Relaxed point defects in LaYSe3 (Pnma)

Each is one defect in a periodic cell, named by the atoms that it adds and removes. Nearby atoms may have rearranged, and its site needn't be the most stable one. Unless it was free, the lattice is the bulk crystal's, which may come from another functional.

La in place of one Se atom (La17Se47Y16, charge +4, atomic moments summing to 0.4 μB), loosely relaxed in r2SCAN+rVV10:
80
Lattice="0 10.2217 -6.9564 0 10.2217 6.9564 15.5546 0 0" pbc="T T T"
Y 1.867 10.066 -6.477
Se 11.107 10.848 -6.458
Se 7.199 10.876 -5.38
Se 14.86 10.66 -5.174
Se 1.532 7.715 -5.088
La 12.512 12.778 -4.618
Y 9.689 10.148 -4.106
Se 3.405 10.944 -4.118
La 14.296 7.636 -3.957
Se 5.409 7.713 -3.842
La 0.733 12.775 -3.833
Se 9.96 12.778 -3.167
Se 12.151 5.814 -2.937
Se 12.185 9.551 -2.897
Y 6.008 10.263 -2.949
Y 6.014 15.288 -2.945
Se 12.188 16.007 -2.896
Y 5.903 5.18 -2.749
La 2.83 7.929 -2.432
Se 13.882 12.778 -2.042
Se 0.54 5.955 -1.862
Se 0.877 10.294 -1.691
La 3.249 12.781 -1.721
Se 0.878 15.257 -1.686
Se 13.991 2.556 -1.625
Se 8.341 5.847 -1.582
Se 8.367 9.662 -1.602
Se 6.134 12.774 -1.597
Se 8.374 15.888 -1.598
La 10.675 7.738 -0.907
La 10.679 17.822 -0.903
Y 13.623 5.127 -0.694
Y 13.7 10.437 -0.618
Y 13.702 15.118 -0.617
Se 4.37 5.996 -0.524
Se 4.359 9.873 -0.537
Se 4.362 15.671 -0.533
Se 4.364 19.54 -0.527
La 8.877 2.559 -0.397
La 8.97 12.778 -0.362
Se 2.062 2.555 -0.137
Se 13.43 7.783 0.212
Se 13.436 17.771 0.213
La 6.675 7.818 0.423
La 6.676 17.736 0.421
Se 11.107 4.489 0.5
Y 1.864 5.267 0.481
Se 11.175 10.927 0.614
Se 11.177 14.63 0.614
La 4.93 2.564 0.846
Y 1.906 10.124 0.93
Y 1.908 15.438 0.935
La 5.058 12.776 1.462
Se 7.202 4.465 1.577
Se 9.325 7.679 1.736
Se 7.206 10.773 1.697
Se 7.208 14.778 1.698
Se 9.324 17.878 1.737
Se 14.866 4.669 1.781
Se 1.529 7.622 1.86
Se 14.977 10.928 1.924
Se 14.985 14.618 1.922
La 12.623 12.78 2.659
Se 3.399 4.4 2.844
Y 9.694 5.189 2.853
Y 9.65 10.146 2.925
Y 9.653 15.409 2.923
La 14.294 7.704 2.996
Se 5.413 7.616 3.121
Se 3.35 10.938 3.126
Se 3.349 14.614 3.129
Se 9.937 12.777 3.833
Se 12.148 9.52 4.023
La 1.073 12.775 3.955
Y 5.899 10.152 4.21
La 2.829 7.391 4.516
Se 0.545 9.38 5.093
Se 6.169 12.776 5.123
Se 8.337 9.477 5.373
Y 13.625 10.206 6.262

Y in place of one Se atom (La16Se47Y17, charge +1, atomic moments summing to 1.2 μB), relaxed in r2SCAN+rVV10:
80
Lattice="0 10.2217 -6.9564 0 10.2217 6.9564 15.5546 0 0" pbc="T T T"
Se 11.116 10.818 -6.488
Y 1.906 10.149 -6.378
Se 7.208 10.828 -5.378
Se 1.544 7.671 -5.198
Se 14.999 10.835 -5.127
La 12.697 12.783 -4.787
Y 9.674 10.112 -4.155
Se 3.356 10.913 -4.061
Se 5.516 7.661 -3.875
La 14.466 7.855 -3.808
Se 9.755 12.774 -3.326
La 1.116 12.778 -3.119
Y 5.909 5.062 -2.86
Se 12.188 6.001 -2.924
Y 5.899 10.268 -2.92
Y 5.895 15.285 -2.919
Se 12.233 9.94 -2.764
Se 12.231 15.611 -2.765
La 2.897 7.709 -2.555
Se 0.568 5.869 -1.84
Se 0.601 9.718 -1.849
Se 6.062 12.776 -1.784
Se 0.596 15.838 -1.844
Se 6.244 2.555 -1.721
Se 14.004 2.556 -1.728
Se 8.363 5.812 -1.631
Se 8.344 9.622 -1.639
Y 11.842 12.773 -1.55
Se 8.348 15.922 -1.634
La 10.655 7.765 -0.928
La 10.655 17.793 -0.935
Y 13.676 5.1 -0.669
Se 4.407 5.839 -0.592
Se 4.429 9.538 -0.586
Se 4.429 16.011 -0.583
Y 13.842 10.231 -0.401
Se 2.207 12.776 -0.357
Y 13.841 15.322 -0.396
Se 2.236 2.556 -0.342
La 8.898 2.556 -0.348
La 8.621 12.78 -0.339
La 6.674 7.677 0.364
Se 13.292 7.672 0.426
La 6.672 17.877 0.362
Se 13.287 17.882 0.428
Se 11.114 4.523 0.47
Y 1.907 5.185 0.575
Y 1.966 10.164 0.649
Se 11.157 10.941 0.575
Se 11.16 14.608 0.576
Y 1.967 15.386 0.653
La 4.901 2.554 0.937
La 4.88 12.776 0.952
Se 7.202 4.506 1.578
Se 7.211 10.863 1.646
Se 7.207 14.689 1.646
Se 9.363 7.724 1.733
Se 9.359 17.829 1.723
Se 15 4.5 1.826
Se 1.546 7.66 1.761
Se 15.069 10.851 1.977
Se 15.073 14.691 1.973
La 12.767 12.774 2.518
Y 9.67 5.214 2.803
Se 3.356 4.416 2.894
Y 9.671 10.209 2.931
Se 3.39 10.922 2.934
Se 3.39 14.625 2.938
Y 9.673 15.345 2.929
La 14.466 7.476 3.145
Se 5.521 7.671 3.087
La 1.154 12.771 3.889
Se 10.153 12.777 3.919
Se 12.195 9.339 4.033
Y 5.909 10.271 4.097
La 2.897 7.622 4.406
Se 0.574 9.475 5.111
Se 8.359 9.521 5.325
Y 13.678 10.235 6.292
Se 4.406 9.493 6.364

Y in place of one Se atom (La16Se47Y17, charge +3), loosely relaxed in r2SCAN+rVV10:
80
Lattice="0 10.2217 -6.9564 0 10.2217 6.9564 15.5546 0 0" pbc="T T T"
Y 1.857 10.103 -6.398
Se 11.11 10.885 -6.427
Se 7.213 10.881 -5.391
Se 9.285 7.67 -5.21
Se 14.915 10.797 -5.126
La 12.545 12.771 -4.518
Y 9.701 10.159 -4.094
Se 3.374 10.988 -4.031
Se 5.409 7.672 -3.882
La 14.41 7.714 -3.859
La 0.704 12.78 -3.344
Se 9.972 12.779 -3.111
Y 6.03 10.193 -3.001
Y 6.037 15.355 -2.993
Se 12.179 5.839 -2.909
Se 12.167 9.541 -2.874
Se 12.172 16.022 -2.874
Y 5.879 5.147 -2.771
La 2.805 7.78 -2.489
Se 0.546 5.826 -1.848
Se 0.596 9.791 -1.826
Y 3.703 12.781 -1.818
Se 13.813 12.779 -1.81
Se 0.598 15.756 -1.823
Se 13.989 2.557 -1.681
Se 6.35 12.772 -1.726
Se 8.32 5.82 -1.583
Se 8.364 9.626 -1.608
Se 8.372 15.922 -1.6
La 10.66 7.692 -0.89
La 10.664 17.871 -0.888
Se 4.348 9.923 -0.662
Se 4.352 15.618 -0.654
Y 13.634 5.087 -0.645
Y 13.653 10.313 -0.566
Y 13.653 15.242 -0.564
Se 4.379 5.96 -0.512
Se 4.374 19.577 -0.514
La 8.881 2.559 -0.401
La 9.005 12.78 -0.296
Se 2.18 2.555 -0.246
Se 13.332 7.693 0.359
La 6.667 7.835 0.392
La 6.667 17.718 0.389
Se 13.336 17.863 0.36
Se 11.113 4.448 0.536
Y 1.85 5.228 0.558
Se 11.149 10.898 0.638
Se 11.152 14.657 0.64
Y 1.864 10.288 0.694
Y 1.863 15.266 0.701
La 4.931 2.566 0.862
La 4.977 12.783 1.384
Se 7.216 4.462 1.569
Se 9.287 7.666 1.747
Se 7.192 10.8 1.681
Se 7.199 14.754 1.683
Se 14.915 4.535 1.831
Se 1.584 7.725 1.751
Se 1.581 17.829 1.754
Se 14.979 10.906 1.893
Se 14.984 14.634 1.891
La 12.647 12.776 2.619
Se 3.369 4.362 2.936
Y 9.707 5.179 2.866
Y 9.656 10.131 2.939
Y 9.663 15.425 2.938
Se 3.336 10.891 3.023
Se 3.331 14.665 3.033
La 14.412 7.632 3.094
Se 5.417 7.655 3.084
Se 9.944 12.777 3.818
La 1.098 12.77 3.916
Se 12.177 9.503 4.05
Y 5.875 10.184 4.189
La 2.806 7.535 4.466
Se 0.552 9.511 5.109
Se 6.166 12.776 5.131
Se 8.317 9.505 5.373
Y 13.639 10.247 6.313

Y in place of one Se atom (La16Se47Y17, charge +5), loosely relaxed in r2SCAN+rVV10:
80
Lattice="0 10.2217 -6.9564 0 10.2217 6.9564 15.5546 0 0" pbc="T T T"
Y 1.951 10.101 -6.492
Se 11.171 10.863 -6.441
Se 7.233 10.839 -5.392
Se 14.962 10.766 -5.109
Se 1.432 7.857 -5.017
La 12.639 12.783 -4.625
Y 9.675 10.157 -4.119
Se 3.443 10.873 -4.142
Se 5.455 7.664 -3.894
La 14.261 7.678 -3.908
La 1.179 12.791 -3.765
Se 10.083 12.777 -3.196
Se 12.214 5.725 -2.96
Y 5.897 5.078 -2.868
Se 12.172 9.504 -2.879
Y 5.991 10.276 -2.939
Y 5.993 15.268 -2.934
Se 12.167 16.031 -2.886
La 2.926 7.961 -2.495
Se 0.567 6.007 -1.887
Se 6.24 12.771 -1.79
Se 13.854 12.771 -1.837
Se 6.167 2.555 -1.737
Se 14.075 2.572 -1.655
Se 8.325 5.757 -1.633
Se 8.396 9.595 -1.634
Se 0.904 10.353 -1.566
Se 0.908 15.206 -1.562
Se 8.404 15.951 -1.631
La 10.625 7.588 -0.953
La 10.639 17.955 -0.943
Se 4.379 5.974 -0.659
Y 13.698 5.102 -0.649
Y 13.519 10.238 -0.594
Y 13.521 15.295 -0.6
Se 4.464 9.729 -0.539
La 8.956 12.785 -0.463
Se 4.469 15.822 -0.539
La 8.887 2.555 -0.393
Se 2.142 2.561 -0.154
Y 0.392 12.776 -0.193
Se 13.349 7.698 0.336
Se 13.417 17.858 0.253
La 6.7 7.738 0.381
La 6.707 17.815 0.375
Se 11.166 4.469 0.511
Y 1.945 5.244 0.453
Se 11.179 10.966 0.616
Se 11.176 14.616 0.618
La 4.976 2.553 0.943
Y 2.105 9.771 0.929
La 5.068 12.76 0.904
Y 2.121 15.759 0.936
Se 7.226 4.493 1.562
Se 7.228 10.863 1.617
Se 7.22 14.687 1.616
Se 9.37 7.682 1.716
Se 9.373 17.873 1.72
Se 14.962 4.567 1.84
Se 15.119 10.968 1.822
Se 15.127 14.576 1.832
Se 1.426 7.463 1.97
La 12.629 12.788 2.693
Se 3.45 4.475 2.806
Y 9.667 5.175 2.832
Y 9.649 10.172 2.874
Se 3.409 11.035 2.899
Se 3.392 14.463 2.908
Y 9.635 15.379 2.878
La 14.266 7.647 3.099
Se 5.474 7.662 3.084
Se 9.981 12.776 3.846
Se 12.219 9.612 4.003
La 1.161 12.729 3.98
Y 5.917 10.252 4.1
La 2.941 7.393 4.476
Se 0.591 9.422 5.051
Se 8.342 9.568 5.327
Se 4.389 9.37 6.312
Y 13.701 10.266 6.305

Y in place of one Se atom (La16Se47Y17, charge -1), relaxed in r2SCAN+rVV10:
80
Lattice="0 10.2217 -6.9564 0 10.2217 6.9564 15.5546 0 0" pbc="T T T"
Se 11.13 10.866 -6.466
Y 1.902 10.144 -6.391
Se 7.22 10.827 -5.372
Se 15.008 10.854 -5.138
La 12.735 12.788 -4.791
Y 9.68 10.106 -4.153
Se 3.344 10.924 -4.059
Se 5.503 7.663 -3.895
La 14.512 7.84 -3.792
Se 9.736 12.776 -3.332
La 1.079 12.777 -3.127
Y 5.898 5.067 -2.873
Se 12.189 6.022 -2.922
Y 5.891 10.261 -2.92
Y 5.885 15.287 -2.922
Se 12.232 9.981 -2.773
Se 12.231 15.567 -2.774
La 2.868 7.722 -2.539
Se 0.56 5.873 -1.847
Se 0.582 9.697 -1.844
Se 6.083 12.775 -1.808
Se 0.58 15.852 -1.844
Se 6.248 2.556 -1.729
Se 13.988 2.56 -1.676
Se 8.338 9.612 -1.656
Se 8.348 5.812 -1.635
Se 8.342 15.929 -1.648
Y 11.783 12.766 -1.537
La 10.643 17.794 -0.959
La 10.64 7.756 -0.948
Y 13.693 5.141 -0.667
Se 4.418 5.835 -0.589
Se 4.443 9.548 -0.582
Se 4.44 16.005 -0.58
Se 2.263 2.558 -0.356
Y 13.853 10.261 -0.39
Se 2.24 12.777 -0.386
Y 13.851 15.291 -0.383
La 8.885 2.557 -0.34
La 8.608 12.785 -0.288
La 6.675 17.883 0.349
La 6.673 7.674 0.35
Se 13.258 7.7 0.45
Se 13.259 17.856 0.438
Se 11.127 4.482 0.49
Y 1.9 5.194 0.556
Y 1.953 10.173 0.636
Se 11.133 10.957 0.577
Se 11.145 14.574 0.588
Y 1.945 15.373 0.644
La 4.912 2.551 0.94
La 4.912 12.777 0.943
Se 7.213 4.506 1.582
Se 1.578 7.663 1.749
Se 9.369 7.726 1.728
Se 7.218 10.862 1.665
Se 7.215 14.693 1.67
Se 9.374 17.828 1.713
Se 1.567 17.889 1.737
Se 15.009 4.491 1.82
Se 15.085 10.846 1.986
Se 15.073 14.688 1.992
La 12.792 12.741 2.531
Y 9.672 5.22 2.806
Se 3.347 4.401 2.892
Y 9.672 10.216 2.928
Se 3.387 10.93 2.926
Se 3.381 14.62 2.931
Y 9.677 15.339 2.926
Se 5.509 7.668 3.075
La 14.519 7.498 3.156
La 1.13 12.766 3.876
Se 10.158 12.778 3.937
Se 12.196 9.326 4.034
Y 5.899 10.27 4.082
La 2.871 7.623 4.427
Se 0.565 9.473 5.115
Se 8.351 9.523 5.321
Y 13.691 10.203 6.293
Se 4.422 9.504 6.372

Y in place of one Se atom (La16Se47Y17, charge +2, atomic moments summing to 0.6 μB), loosely relaxed in r2SCAN+rVV10:
80
Lattice="0 10.2217 -6.9564 0 10.2217 6.9564 15.5546 0 0" pbc="T T T"
Y 1.865 10.117 -6.38
Se 11.115 10.892 -6.419
Se 7.219 10.887 -5.388
Se 9.288 7.675 -5.209
Se 14.92 10.77 -5.148
La 12.614 12.771 -4.513
Y 9.698 10.169 -4.09
Se 3.376 10.982 -4.047
Se 5.429 7.679 -3.873
La 14.418 7.711 -3.856
La 0.721 12.774 -3.339
Se 10.023 12.779 -3.107
Y 6.01 10.224 -3
Y 6.021 15.33 -2.992
Se 12.179 5.839 -2.911
Se 12.166 9.535 -2.875
Se 12.171 16.03 -2.871
Y 5.871 5.135 -2.781
La 2.812 7.777 -2.49
Se 0.547 5.831 -1.845
Se 0.585 9.754 -1.813
Y 3.598 12.786 -1.783
Se 13.802 12.777 -1.778
Se 0.586 15.793 -1.81
Se 13.985 2.557 -1.685
Se 6.323 12.775 -1.709
Se 8.316 5.822 -1.584
Se 8.358 9.621 -1.61
Se 8.367 15.93 -1.604
La 10.656 7.687 -0.895
La 10.661 17.877 -0.891
Se 4.341 9.912 -0.657
Y 13.639 5.091 -0.64
Y 13.647 10.312 -0.566
Y 13.65 15.241 -0.564
Se 4.344 15.631 -0.648
Se 4.384 5.967 -0.521
Se 4.381 19.566 -0.524
La 8.883 2.56 -0.389
Se 2.193 2.556 -0.274
La 8.971 12.78 -0.321
Se 13.317 7.697 0.369
La 6.665 7.827 0.391
La 6.664 17.722 0.39
Se 13.324 17.859 0.369
Se 11.118 4.439 0.544
Y 1.854 5.215 0.575
Se 11.139 10.901 0.636
Se 11.142 14.655 0.639
Y 1.861 10.274 0.688
Y 1.859 15.281 0.697
La 4.919 2.568 0.882
La 4.998 12.779 1.317
Se 7.223 4.459 1.571
Se 1.588 7.722 1.748
Se 9.292 7.662 1.746
Se 7.204 10.788 1.686
Se 7.208 14.763 1.687
Se 14.921 4.561 1.812
Se 1.586 17.833 1.753
Se 14.983 10.905 1.893
Se 14.986 14.635 1.892
La 12.647 12.774 2.611
Se 3.371 4.372 2.917
Y 9.708 5.169 2.869
Y 9.656 10.13 2.94
Y 9.661 15.426 2.938
Se 3.338 10.903 3.008
Se 3.336 14.651 3.016
La 14.421 7.635 3.097
Se 5.433 7.65 3.086
Se 9.954 12.778 3.829
La 1.098 12.771 3.917
Se 12.177 9.5 4.046
Y 5.865 10.194 4.178
La 2.815 7.535 4.462
Se 0.555 9.503 5.113
Se 6.18 12.775 5.155
Se 8.311 9.504 5.372
Y 13.643 10.242 6.315

Y in place of one Se atom (La16Se47Y17, charge +4, atomic moments summing to 0.5 μB), loosely relaxed in r2SCAN+rVV10:
80
Lattice="0 10.2217 -6.9564 0 10.2217 6.9564 15.5546 0 0" pbc="T T T"
Y 1.947 10.093 -6.479
Se 11.171 10.864 -6.437
Se 7.235 10.846 -5.383
Se 1.474 7.784 -5.073
Se 14.963 10.76 -5.122
La 12.646 12.783 -4.618
Y 9.675 10.162 -4.111
Se 3.435 10.865 -4.134
Se 5.484 7.671 -3.874
La 14.304 7.684 -3.911
La 1.17 12.782 -3.742
Se 10.088 12.777 -3.176
Se 12.214 5.74 -2.965
Y 5.908 5.078 -2.855
Se 12.175 9.498 -2.892
Y 5.985 10.283 -2.932
Y 5.985 15.261 -2.928
Se 12.17 16.039 -2.899
La 2.92 7.93 -2.504
Se 0.563 5.995 -1.887
Se 13.883 12.77 -1.875
Se 6.216 12.771 -1.77
Se 6.188 2.555 -1.716
Se 14.084 2.573 -1.672
Se 8.345 5.753 -1.628
Se 8.392 9.602 -1.632
Se 0.829 10.267 -1.606
Se 0.837 15.286 -1.604
Se 8.399 15.945 -1.63
La 10.625 7.6 -0.957
La 10.642 17.946 -0.947
Y 13.697 5.097 -0.656
Se 4.392 5.966 -0.63
Y 13.531 10.245 -0.608
Y 13.532 15.287 -0.617
Se 4.476 9.706 -0.549
Se 4.48 15.842 -0.547
La 8.892 2.556 -0.384
La 8.917 12.784 -0.438
Se 2.143 2.561 -0.163
Y 0.447 12.774 -0.183
Se 13.338 7.696 0.338
Se 13.409 17.861 0.258
La 6.7 7.736 0.39
La 6.709 17.815 0.384
Se 11.167 4.47 0.514
Y 1.942 5.253 0.467
Se 11.17 10.97 0.603
Se 11.166 14.613 0.605
La 4.964 2.555 0.948
Y 2.129 9.898 0.896
La 4.92 12.763 0.9
Y 2.142 15.635 0.905
Se 7.229 4.488 1.571
Se 7.201 10.875 1.622
Se 7.195 14.675 1.621
Se 9.374 7.679 1.72
Se 9.379 17.876 1.724
Se 14.969 4.572 1.829
Se 15.093 10.968 1.817
Se 15.102 14.578 1.824
Se 1.464 7.539 1.911
La 12.634 12.788 2.678
Se 3.436 4.478 2.817
Y 9.669 5.172 2.839
Y 9.639 10.179 2.859
Y 9.627 15.373 2.863
Se 3.429 10.99 2.996
Se 3.412 14.518 3.009
La 14.304 7.642 3.09
Se 5.498 7.655 3.103
La 1.179 12.733 3.945
Se 9.985 12.777 3.852
Se 12.216 9.598 3.998
Y 5.926 10.253 4.11
La 2.93 7.42 4.466
Se 0.586 9.427 5.053
Se 8.361 9.57 5.33
Se 4.401 9.373 6.339
Y 13.698 10.271 6.295
